Relaxed structures: Fm-3m CaSe(100) on R3c BaB2O4(11-20)

10 cells of CaSe(100) on 2 of BaB2O4(11-20), with [01-1] along [1-10-1]; the film is strained by +3.2% and −0.4% in the plane and −0.3% along its normal. The learned potential PET-MAD placed the film on the substrate, for up to three pairs of terminations. DFT then relaxed up to 6 Å on each side of the interface, with the rest of the substrate held and the rest of the film rigid, and the same atoms of each slab alone.

The interface (72 B, 36 Ba, 70 Ca, 144 O and 70 Se atoms), relaxed in r2SCAN+rVV10:
392
Lattice="8.3411 0 0 4.0384 21.594 0 0 0 51.2" pbc="T T F"
O 5.578 8.431 6.717
O 11.768 19.228 6.717
O 7.723 10.647 7.107
O 5.571 21.444 7.107
Ba 7.705 7.103 7.15
Ba 5.553 17.9 7.15
Ba 6.506 3.115 7.45
O 5.524 5.43 7.419
Ba 4.354 13.912 7.45
O 3.372 16.227 7.419
O 4.082 2.242 7.783
Ba 10.196 10.385 7.759
O 10.272 13.039 7.783
Ba 8.045 21.182 7.759
B 5.395 8.79 7.94
B 11.585 19.587 7.94
O 2.054 3.553 7.966
O 3.407 6.454 8.028
O 8.244 14.35 7.966
O 9.597 17.251 8.028
B 1.131 0.348 8.237
B 7.321 11.145 8.237
O 8.387 4.83 8.265
B 4.643 5.866 8.304
O 6.236 15.627 8.265
B 10.833 16.663 8.304
O 8.345 1.175 8.471
B 3.18 2.916 8.483
O 4.317 9.533 8.466
O 6.194 11.972 8.471
B 9.37 13.713 8.483
O 10.506 20.329 8.466
B 1.162 4.283 8.742
O 1.543 7.83 8.674
B 7.351 15.08 8.742
O 7.732 18.627 8.674
B 2.643 7.137 8.966
O 6.329 8.364 8.957
B 8.833 17.934 8.966
O 4.178 19.161 8.957
O 1.932 0.086 9.406
O 8.121 10.882 9.406
B 8.027 1.725 9.725
O 4.955 5.728 9.689
B 5.876 12.522 9.725
O 11.145 16.525 9.689
B 4.137 9.82 9.826
B 10.326 20.617 9.826
O 6.964 2.502 9.892
O 3.327 3.002 9.887
O 4.813 13.299 9.892
O 9.517 13.799 9.887
O 1.417 4.383 10.135
O 7.606 15.18 10.135
O 3.006 10.383 10.23
O 9.196 21.18 10.23
O 3.107 7.092 10.316
B 6.253 8.663 10.311
O 9.297 17.889 10.316
B 4.102 19.46 10.311
B 1.716 0.645 10.661
B 4.254 6.38 10.723
O 5.174 9.483 10.702
B 7.906 11.442 10.661
B 10.444 17.177 10.723
O 11.364 20.28 10.702
O 0.563 1.449 10.771
B 2.45 3.671 10.761
O 6.753 12.246 10.771
B 8.64 14.468 10.761
Ba 7.289 5.355 11.108
Ba 5.138 16.152 11.108
O 7.091 8.177 11.209
O 4.939 18.974 11.209
Ba 9.62 8.723 11.607
Ba 7.469 19.52 11.607
O 2.494 0.447 11.704
Ba 4.973 1.824 11.661
O 8.683 11.244 11.704
Ba 2.821 12.621 11.661
O 4.707 6.327 11.965
O 10.897 17.124 11.965
O 2.626 3.584 12.072
O 8.815 14.381 12.072
O 6.796 3.584 12.934
O 4.645 14.381 12.934
O 8.878 6.327 13.041
O 6.726 17.124 13.041
Ba 0.788 1.935 13.353
Ba 5.424 8.841 13.403
Ba 6.977 12.732 13.353
Ba 11.613 19.638 13.403
O 6.514 0.51 13.528
O 4.362 11.307 13.528
Ba 3.068 5.41 13.887
O 2.936 8.188 13.857
Ba 9.258 16.207 13.887
O 9.126 18.985 13.857
B 6.616 3.793 14.224
B 4.464 14.59 14.224
O 4.527 1.534 14.337
B 8.435 6.498 14.272
O 9.322 9.452 14.281
O 2.376 12.332 14.337
B 6.284 17.295 14.272
O 7.17 20.249 14.281
B 5.756 0.861 14.549
B 3.605 11.658 14.549
O 7.236 7.154 14.594
O 5.085 17.951 14.594
B 2.125 8.758 14.727
O 7.216 10.516 14.714
B 8.315 19.555 14.727
O 5.065 21.313 14.714
O 5.51 4.464 14.758
O 3.359 15.261 14.758
B 8.344 9.975 15.134
B 6.192 20.772 15.134
O 2.614 2.745 15.15
O 7.547 3.296 15.16
O 8.804 13.543 15.15
O 5.396 14.093 15.16
B 3.706 2.036 15.36
O 9.189 6.035 15.38
B 9.896 12.833 15.36
O 7.038 16.832 15.38
O 6.094 0.636 15.894
B 6.801 7.435 15.914
O 3.943 11.433 15.894
B 4.649 18.232 15.914
B 5.249 4.576 16.14
O 5.709 8.144 16.123
O 2.301 8.695 16.113
B 3.097 15.373 16.14
O 3.558 18.941 16.123
O 8.491 19.492 16.113
B 7.371 3.36 16.546
O 8.605 9.862 16.515
B 5.22 14.156 16.546
O 6.454 20.659 16.515
O 4.121 5.117 16.559
O 10.311 15.914 16.559
O 4.141 1.756 16.68
B 8.851 6.259 16.724
O 10.331 12.553 16.68
B 6.7 17.056 16.724
O 7.622 6.933 16.936
O 5.471 17.73 16.936
B 5.34 1.099 17.001
O 6.227 4.053 16.992
B 9.71 9.191 17.049
B 3.189 11.896 17.001
O 4.075 14.85 16.992
B 7.559 19.988 17.049
Ba 8.315 0.011 17.387
O 8.182 2.789 17.417
Ba 6.163 10.808 17.387
O 6.031 13.586 17.417
O 1.267 5.908 17.746
O 7.457 16.705 17.746
Ba 2.329 3.443 17.87
Ba 3.882 7.334 17.92
Ba 8.518 14.24 17.87
Ba 10.072 18.131 17.92
O 5.783 0.929 18.232
O 3.632 11.726 18.232
O 9.891 8.982 18.339
O 7.74 19.779 18.339
O 5.72 8.982 19.201
O 11.91 19.779 19.201
O 1.612 0.929 19.308
O 7.802 11.726 19.308
Ba 7.989 7.279 19.608
Ba 5.916 18.041 19.633
Ba 6.59 3.341 19.725
Ba 4.286 14.093 19.658
O 3.455 16.602 19.661
O 6.364 15.508 20.032
O 4.1 2.76 20.074
Ba 2.026 10.783 20.176
Ba 8.243 21.475 20.168
O 2.165 4.058 20.53
B 5.566 9.164 20.513
O 9.779 17.459 20.509
B 11.844 20.036 20.491
B 1.262 1.134 20.567
O 5.634 5.721 20.566
O 3.591 6.963 20.638
B 7.374 11.892 20.555
O 8.49 14.612 20.57
B 11.027 16.841 20.703
B 3.335 3.395 20.945
O 6.173 12.533 20.882
B 7.322 15.322 20.894
O 8.379 1.711 20.957
O 8.415 5.07 21.032
O 1.595 8.281 21.026
O 4.519 9.904 21.056
O 10.703 20.513 21.138
O 10.403 13.392 21.229
B 4.67 6.282 21.266
O 7.98 18.775 21.333
O 4.593 19.748 21.316
B 1.174 4.45 21.435
B 2.468 7.358 21.382
O 6.462 8.587 21.431
B 9.379 14.165 21.538
B 9.02 17.993 21.547
O 2.121 0.81 21.637
O 8.111 11.437 21.691
O 11.367 16.516 22.02
B 5.805 12.922 22.191
O 7.256 15.826 22.191
B 7.996 1.844 22.325
O 3.598 3.459 22.307
O 4.749 13.694 22.377
B 4.327 10.024 22.456
B 10.559 20.411 22.545
O 6.935 2.609 22.604
O 2.343 6.759 22.634
B 4.38 19.302 22.642
O 4.668 6.328 22.683
O 1.349 4.108 22.783
B 6.318 8.658 22.849
O 3.201 10.61 22.869
O 9.105 14.544 22.879
O 9.453 17.642 22.851
B 1.671 0.615 22.987
B 7.785 11.784 23.027
O 9.443 20.88 23.075
O 6.618 12.508 23.234
B 10.576 16.856 23.155
O 5.233 18.445 23.153
O 0.398 1.131 23.252
B 2.58 3.665 23.282
O 5.29 9.482 23.285
B 8.065 15.415 23.27
O 11.562 19.77 23.263
Ba 7.143 5.299 23.391
B 3.536 6.776 23.408
O 7.166 7.985 23.628
O 2.495 0.019 23.83
Ba 4.781 1.584 23.82
Ba 9.613 8.988 23.781
Ba 2.665 12.978 23.838
Ba 5.12 15.979 23.761
Ba 7.54 19.186 23.928
O 8.559 11.457 24.055
O 10.94 16.418 24.347
O 2.858 3.348 24.52
O 7.724 15.811 24.478
O 3.485 7.311 24.592
Ca 7.418 11.808 26.257
Se 5.087 13.992 26.525
Se 9.232 5.467 26.649
Ca 11.214 16.321 26.637
Ca 2.965 3.347 26.722
Se 5.347 5.264 26.668
Ca 7.415 16.024 26.713
Se 5.214 18.32 26.668
Ca 3.289 7.465 26.759
Se 5.27 9.756 26.81
Se 9.489 13.86 26.782
Se 9.198 18.5 26.794
Ca 11.407 20.477 26.775
Se 0.982 1.088 26.902
Se 5.231 1.062 26.864
Ca 7.227 7.614 26.851
Se 9.47 9.655 26.866
Ca 7.349 3.188 27.047
Ca 7.065 20.673 27.067
Ca 3.225 11.737 27.152
Se 3.129 3.25 29.727
Ca 1.058 5.426 29.707
Ca 5.209 5.375 29.717
Se 3.151 7.529 29.737
Ca 5.263 9.711 29.745
Se 7.285 11.875 29.686
Ca 5.206 14.028 29.668
Ca 9.337 13.988 29.725
Se 3.061 16.175 29.675
Se 7.256 16.154 29.695
Ca 5.131 18.284 29.685
Ca 9.31 18.335 29.73
Se 11.378 20.48 29.727
Ca 1.049 1.08 29.788
Ca 5.232 1.073 29.785
Se 7.308 3.24 29.832
Se 7.294 7.533 29.75
Ca 9.35 9.7 29.769
Se 7.189 20.505 29.832
Se 3.132 11.854 29.869
Se 1.08 1.063 32.689
Se 5.25 1.063 32.689
Ca 3.152 3.222 32.689
Ca 7.322 3.222 32.689
Se 1.053 5.382 32.689
Se 5.224 5.382 32.689
Ca 3.126 7.541 32.689
Ca 7.296 7.541 32.689
Se 5.197 9.7 32.689
Se 9.368 9.7 32.689
Ca 3.099 11.86 32.689
Ca 7.27 11.86 32.689
Se 5.171 14.019 32.689
Se 9.342 14.019 32.689
Ca 3.073 16.178 32.689
Ca 7.243 16.178 32.689
Se 5.145 18.338 32.689
Se 9.315 18.338 32.689
Ca 7.217 20.497 32.689
Ca 11.387 20.497 32.689
Ca 1.08 1.063 35.64
Ca 5.25 1.063 35.64
Se 3.152 3.222 35.64
Se 7.322 3.222 35.64
Ca 1.053 5.382 35.64
Ca 5.224 5.382 35.64
Se 3.126 7.541 35.64
Se 7.296 7.541 35.64
Ca 5.197 9.7 35.64
Ca 9.368 9.7 35.64
Se 3.099 11.86 35.64
Se 7.27 11.86 35.64
Ca 5.171 14.019 35.64
Ca 9.342 14.019 35.64
Se 3.073 16.178 35.64
Se 7.243 16.178 35.64
Ca 5.145 18.338 35.64
Ca 9.315 18.338 35.64
Se 7.217 20.497 35.64
Se 11.387 20.497 35.64
Se 1.08 1.063 38.592
Se 5.25 1.063 38.592
Ca 3.152 3.222 38.592
Ca 7.322 3.222 38.592
Se 1.053 5.382 38.592
Se 5.224 5.382 38.592
Ca 3.126 7.541 38.592
Ca 7.296 7.541 38.592
Se 5.197 9.7 38.592
Se 9.368 9.7 38.592
Ca 3.099 11.86 38.592
Ca 7.27 11.86 38.592
Se 5.171 14.019 38.592
Se 9.342 14.019 38.592
Ca 3.073 16.178 38.592
Ca 7.243 16.178 38.592
Se 5.145 18.338 38.592
Se 9.315 18.338 38.592
Ca 7.217 20.497 38.592
Ca 11.387 20.497 38.592
Se 3.15 3.222 41.515
Se 7.321 3.222 41.515
Se 3.124 7.54 41.515
Se 7.294 7.54 41.515
Se 3.097 11.859 41.515
Se 7.268 11.859 41.515
Se 3.071 16.178 41.515
Se 7.241 16.178 41.515
Se 7.215 20.497 41.515
Se 11.385 20.497 41.515
Ca 1.081 1.063 41.558
Ca 5.252 1.063 41.558
Ca 1.055 5.381 41.558
Ca 5.225 5.381 41.558
Ca 5.199 9.7 41.558
Ca 9.37 9.7 41.558
Ca 5.173 14.019 41.558
Ca 9.343 14.019 41.558
Ca 5.146 18.338 41.558
Ca 9.317 18.338 41.558
Ca 3.153 3.221 44.396
Ca 7.324 3.221 44.396
Ca 3.127 7.54 44.396
Ca 7.297 7.54 44.396
Ca 3.1 11.858 44.396
Ca 7.271 11.858 44.396
Ca 3.074 16.177 44.396
Ca 7.245 16.177 44.396
Ca 7.218 20.496 44.396
Ca 11.389 20.496 44.396
Se 1.08 1.062 44.508
Se 5.251 1.062 44.508
Se 1.054 5.381 44.508
Se 5.224 5.381 44.508
Se 5.198 9.699 44.508
Se 9.368 9.699 44.508
Se 5.171 14.018 44.508
Se 9.342 14.018 44.508
Se 5.145 18.337 44.508
Se 9.316 18.337 44.508

The strained slab of Fm-3m CaSe(100) alone (70 Ca and 70 Se atoms), relaxed in r2SCAN+rVV10:
140
Lattice="8.3411 0 0 4.0384 21.594 0 0 0 32" pbc="T T F"
Se 1.052 1.062 7.135
Se 5.224 1.062 7.133
Se 1.026 5.381 7.133
Se 5.197 5.38 7.133
Se 5.171 9.7 7.133
Se 9.341 9.7 7.133
Se 5.144 14.018 7.132
Se 9.315 14.018 7.132
Se 5.117 18.337 7.133
Se 9.288 18.337 7.133
Ca 3.126 3.22 7.245
Ca 7.296 3.221 7.245
Ca 3.1 7.539 7.244
Ca 7.271 7.54 7.245
Ca 3.073 11.857 7.244
Ca 7.244 11.859 7.244
Ca 3.047 16.176 7.245
Ca 7.217 16.177 7.245
Ca 7.191 20.495 7.245
Ca 11.361 20.496 7.245
Ca 1.054 1.062 10.082
Ca 5.224 1.062 10.084
Se 3.124 3.222 10.124
Se 7.294 3.222 10.125
Ca 1.026 5.381 10.083
Ca 5.197 5.38 10.083
Se 3.097 7.542 10.124
Se 7.268 7.541 10.124
Ca 5.171 9.7 10.083
Ca 9.341 9.7 10.083
Se 3.071 11.86 10.125
Se 7.241 11.86 10.125
Ca 5.144 14.018 10.083
Ca 9.314 14.019 10.083
Se 3.044 16.178 10.124
Se 7.214 16.178 10.124
Ca 5.117 18.336 10.083
Ca 9.288 18.338 10.082
Se 7.189 20.497 10.124
Se 11.358 20.497 10.124
Se 1.054 1.063 13.049
Se 5.224 1.063 13.049
Ca 3.126 3.223 13.049
Ca 7.296 3.223 13.049
Se 1.027 5.382 13.049
Se 5.198 5.382 13.049
Ca 3.1 7.542 13.049
Ca 7.27 7.542 13.049
Se 5.172 9.701 13.049
Se 9.342 9.701 13.049
Ca 3.073 11.86 13.049
Ca 7.244 11.86 13.049
Se 5.145 14.02 13.049
Se 9.316 14.02 13.049
Ca 3.047 16.179 13.049
Ca 7.217 16.179 13.049
Se 5.119 18.339 13.049
Se 9.289 18.339 13.049
Ca 7.191 20.498 13.049
Ca 11.361 20.498 13.049
Ca 1.054 1.063 16.001
Ca 5.224 1.063 16.001
Se 3.126 3.223 16.001
Se 7.296 3.223 16.001
Ca 1.027 5.382 16.001
Ca 5.198 5.382 16.001
Se 3.1 7.542 16.001
Se 7.27 7.542 16.001
Ca 5.172 9.701 16.001
Ca 9.342 9.701 16.001
Se 3.073 11.86 16.001
Se 7.244 11.86 16.001
Ca 5.145 14.02 16.001
Ca 9.316 14.02 16.001
Se 3.047 16.179 16.001
Se 7.217 16.179 16.001
Ca 5.119 18.339 16.001
Ca 9.289 18.339 16.001
Se 7.191 20.498 16.001
Se 11.361 20.498 16.001
Se 1.054 1.063 18.952
Se 5.224 1.063 18.952
Ca 3.126 3.223 18.952
Ca 7.296 3.223 18.952
Se 1.027 5.382 18.952
Se 5.198 5.382 18.952
Ca 3.1 7.542 18.952
Ca 7.27 7.542 18.952
Se 5.172 9.701 18.952
Se 9.342 9.701 18.952
Ca 3.073 11.86 18.952
Ca 7.244 11.86 18.952
Se 5.145 14.02 18.952
Se 9.316 14.02 18.952
Ca 3.047 16.179 18.952
Ca 7.217 16.179 18.952
Se 5.119 18.339 18.952
Se 9.289 18.339 18.952
Ca 7.191 20.498 18.952
Ca 11.361 20.498 18.952
Ca 1.055 1.063 21.919
Ca 5.226 1.063 21.919
Se 3.124 3.222 21.876
Se 7.295 3.222 21.876
Ca 1.029 5.382 21.919
Ca 5.199 5.382 21.919
Se 3.098 7.541 21.876
Se 7.268 7.541 21.876
Ca 5.173 9.701 21.919
Ca 9.344 9.701 21.919
Se 3.071 11.86 21.876
Se 7.242 11.86 21.876
Ca 5.146 14.02 21.919
Ca 9.317 14.02 21.919
Se 3.045 16.179 21.876
Se 7.215 16.179 21.876
Ca 5.12 18.339 21.919
Ca 9.291 18.339 21.919
Se 7.189 20.497 21.876
Se 11.359 20.497 21.876
Ca 3.127 3.221 24.757
Ca 7.298 3.221 24.757
Ca 3.101 7.54 24.757
Ca 7.271 7.54 24.757
Ca 3.074 11.859 24.757
Ca 7.245 11.859 24.757
Ca 3.048 16.178 24.757
Ca 7.219 16.178 24.757
Ca 7.192 20.497 24.757
Ca 11.363 20.497 24.757
Se 1.054 1.062 24.868
Se 5.225 1.062 24.868
Se 1.028 5.381 24.868
Se 5.198 5.381 24.868
Se 5.172 9.7 24.868
Se 9.342 9.7 24.868
Se 5.145 14.019 24.868
Se 9.316 14.019 24.868
Se 5.119 18.338 24.868
Se 9.29 18.338 24.868
